Relaxed structures from a DFT study of ZnEt2 adsorbed on bare Ru(0001)

They can include metastable forms and reference structures, such as a clean host or a free molecule. Learned potentials proposed many of the starting structures, and made any amorphous part.

A slab (C4H10Ru100Zn), relaxed in rev-vdW-DF2 with the first 50 atoms held:
115
Lattice="13.5565 0 0 -6.7782 11.7403 0 0 0 30.159" pbc="T T F"
Ru 0 1.565 5.027
Ru 2.711 1.565 5.027
Ru 5.423 1.565 5.027
Ru 8.134 1.565 5.027
Ru 10.845 1.565 5.027
Ru -1.356 3.914 5.027
Ru 1.356 3.914 5.027
Ru 4.066 3.914 5.027
Ru 6.778 3.914 5.027
Ru 9.49 3.914 5.027
Ru -2.711 6.262 5.027
Ru 0 6.262 5.027
Ru 2.711 6.262 5.027
Ru 5.423 6.262 5.027
Ru 8.134 6.262 5.027
Ru -4.066 8.609 5.027
Ru -1.356 8.609 5.027
Ru 1.356 8.609 5.027
Ru 4.066 8.609 5.027
Ru 6.778 8.609 5.027
Ru -5.423 10.958 5.027
Ru -2.711 10.958 5.027
Ru 0 10.958 5.027
Ru 2.711 10.958 5.027
Ru 5.423 10.958 5.027
Ru 1.356 0.783 7.164
Ru 4.066 0.783 7.164
Ru 6.778 0.783 7.164
Ru 9.49 0.783 7.164
Ru 12.2 0.783 7.164
Ru 0 3.131 7.164
Ru 2.711 3.131 7.164
Ru 5.423 3.131 7.164
Ru 8.134 3.131 7.164
Ru 10.845 3.131 7.164
Ru -1.356 5.479 7.164
Ru 1.356 5.479 7.164
Ru 4.066 5.479 7.164
Ru 6.778 5.479 7.164
Ru 9.49 5.479 7.164
Ru -2.711 7.827 7.164
Ru 0 7.827 7.164
Ru 2.711 7.827 7.164
Ru 5.423 7.827 7.164
Ru 8.134 7.827 7.164
Ru -4.066 10.175 7.164
Ru -1.356 10.175 7.164
Ru 1.356 10.175 7.164
Ru 4.066 10.175 7.164
Ru 6.778 10.175 7.164
Ru 0.005 1.571 9.3
Ru 2.707 1.566 9.292
Ru 5.42 1.564 9.299
Ru 8.135 1.566 9.302
Ru 10.833 1.559 9.291
Ru -1.349 3.917 9.3
Ru 1.361 3.916 9.27
Ru 4.064 3.911 9.299
Ru 6.776 3.911 9.305
Ru 9.48 3.917 9.309
Ru -2.716 6.261 9.301
Ru -0.005 6.26 9.296
Ru 2.708 6.262 9.298
Ru 5.426 6.265 9.288
Ru 8.133 6.263 9.306
Ru -4.069 8.609 9.302
Ru -1.359 8.613 9.302
Ru 1.353 8.61 9.299
Ru 4.063 8.612 9.304
Ru 6.779 8.611 9.306
Ru 5.42 10.949 9.307
Ru -5.427 10.957 9.301
Ru -2.711 10.956 9.302
Ru -0.005 10.956 9.302
Ru 2.711 10.96 9.303
Ru 1.396 0.769 11.363
Ru 4.063 0.786 11.366
Ru 6.78 0.783 11.366
Ru 9.447 0.761 11.363
Ru 12.212 0.778 11.382
Ru -0.054 3.1 11.421
Ru 2.702 3.126 11.376
Ru 5.407 3.13 11.371
Ru 8.114 3.132 11.367
Ru 10.848 3.141 11.381
Ru -1.352 5.52 11.364
Ru 1.336 5.476 11.366
Ru 4.077 5.481 11.369
Ru 6.772 5.477 11.365
Ru 9.477 5.49 11.368
Ru -2.712 7.822 11.367
Ru 0 7.822 11.365
Ru 2.704 7.816 11.369
Ru 5.415 7.823 11.366
Ru 8.136 7.828 11.369
Ru -4.073 10.177 11.367
Ru -1.36 10.175 11.369
Ru 1.357 10.174 11.366
Ru 4.058 10.159 11.367
Ru 6.783 10.161 11.368
C -1.252 2.403 13.101
H 12.127 1.263 13.259
H 11.229 2.82 13.259
Zn 2.765 4.722 13.549
H 0.494 2.379 14.411
C -0.507 2.832 14.379
H -0.391 3.924 14.411
H -1.061 2.515 15.28
H 0.618 6.1 15.334
H 2.04 7.152 15.329
C 2.525 5.02 15.488
C 1.626 6.227 15.761
H 2.111 4.094 15.917
H 3.532 5.16 15.911
H 1.501 6.4 16.843

A slab (C4H10Ru100Zn), relaxed in vdW-DF2 with the first 50 atoms held:
115
Lattice="13.9732 0 0 -6.9866 12.1011 0 0 0 31.086" pbc="T T F"
Ru 0 1.613 5.181
Ru 2.795 1.613 5.181
Ru 5.589 1.613 5.181
Ru 8.384 1.613 5.181
Ru 11.178 1.613 5.181
Ru -1.398 4.034 5.181
Ru 1.398 4.034 5.181
Ru 4.191 4.034 5.181
Ru 6.986 4.034 5.181
Ru 9.782 4.034 5.181
Ru -2.795 6.455 5.181
Ru 0 6.455 5.181
Ru 2.795 6.455 5.181
Ru 5.589 6.455 5.181
Ru 8.384 6.455 5.181
Ru -4.191 8.874 5.181
Ru -1.398 8.874 5.181
Ru 1.398 8.874 5.181
Ru 4.191 8.874 5.181
Ru 6.986 8.874 5.181
Ru -5.589 11.295 5.181
Ru -2.795 11.295 5.181
Ru 0 11.295 5.181
Ru 2.795 11.295 5.181
Ru 5.589 11.295 5.181
Ru 1.398 0.807 7.384
Ru 4.191 0.807 7.384
Ru 6.986 0.807 7.384
Ru 9.782 0.807 7.384
Ru 12.575 0.807 7.384
Ru 0 3.227 7.384
Ru 2.795 3.227 7.384
Ru 5.589 3.227 7.384
Ru 8.384 3.227 7.384
Ru 11.178 3.227 7.384
Ru -1.398 5.647 7.384
Ru 1.398 5.647 7.384
Ru 4.191 5.647 7.384
Ru 6.986 5.647 7.384
Ru 9.782 5.647 7.384
Ru -2.795 8.068 7.384
Ru 0 8.068 7.384
Ru 2.795 8.068 7.384
Ru 5.589 8.068 7.384
Ru 8.384 8.068 7.384
Ru -4.191 10.487 7.384
Ru -1.398 10.487 7.384
Ru 1.398 10.487 7.384
Ru 4.191 10.487 7.384
Ru 6.986 10.487 7.384
Ru 0.005 1.629 9.594
Ru 2.789 1.615 9.576
Ru 5.585 1.613 9.584
Ru 8.382 1.613 9.587
Ru 11.166 1.609 9.58
Ru -1.385 4.035 9.593
Ru 1.398 4.036 9.554
Ru 4.184 4.033 9.587
Ru 6.982 4.033 9.587
Ru 9.769 4.036 9.603
Ru -2.801 6.456 9.586
Ru -0.005 6.454 9.579
Ru 2.788 6.453 9.586
Ru 5.593 6.46 9.569
Ru 8.382 6.455 9.589
Ru -4.197 8.874 9.588
Ru -1.403 8.878 9.588
Ru 1.392 8.877 9.584
Ru 4.186 8.877 9.588
Ru 6.984 8.877 9.59
Ru -5.595 11.294 9.587
Ru -2.797 11.294 9.588
Ru -0.007 11.294 9.588
Ru 2.79 11.298 9.588
Ru 5.581 11.288 9.603
Ru 1.438 0.794 11.706
Ru 4.188 0.811 11.713
Ru 6.986 0.808 11.713
Ru 9.746 0.791 11.709
Ru 12.593 0.776 11.71
Ru 2.78 3.224 11.726
Ru 5.567 3.226 11.715
Ru 8.356 3.226 11.715
Ru 11.154 3.26 11.708
Ru 1.371 5.642 11.717
Ru 6.976 5.646 11.709
Ru -1.394 5.691 11.707
Ru 4.205 5.654 11.716
Ru 9.765 5.66 11.714
Ru -2.799 8.064 11.714
Ru -0.002 8.067 11.712
Ru 2.781 8.054 11.713
Ru 5.578 8.064 11.71
Ru 8.381 8.069 11.715
Ru -4.201 10.491 11.714
Ru -1.406 10.488 11.715
Ru 1.395 10.489 11.713
Ru 4.173 10.471 11.716
Ru 6.988 10.474 11.714
Ru -0.074 3.189 11.802
C -1.115 2.565 13.679
H 12.706 1.463 13.788
H 11.835 2.994 13.801
Zn 2.916 4.895 13.976
H 0.713 2.576 14.889
C -0.281 3.026 14.899
H -0.166 4.111 14.907
H -0.778 2.731 15.831
H 0.807 6.204 15.941
H 2.192 7.291 15.889
C 2.744 5.168 15.975
H 3.758 5.326 16.349
C 1.823 6.355 16.317
H 2.372 4.231 16.395
H 1.75 6.498 17.401
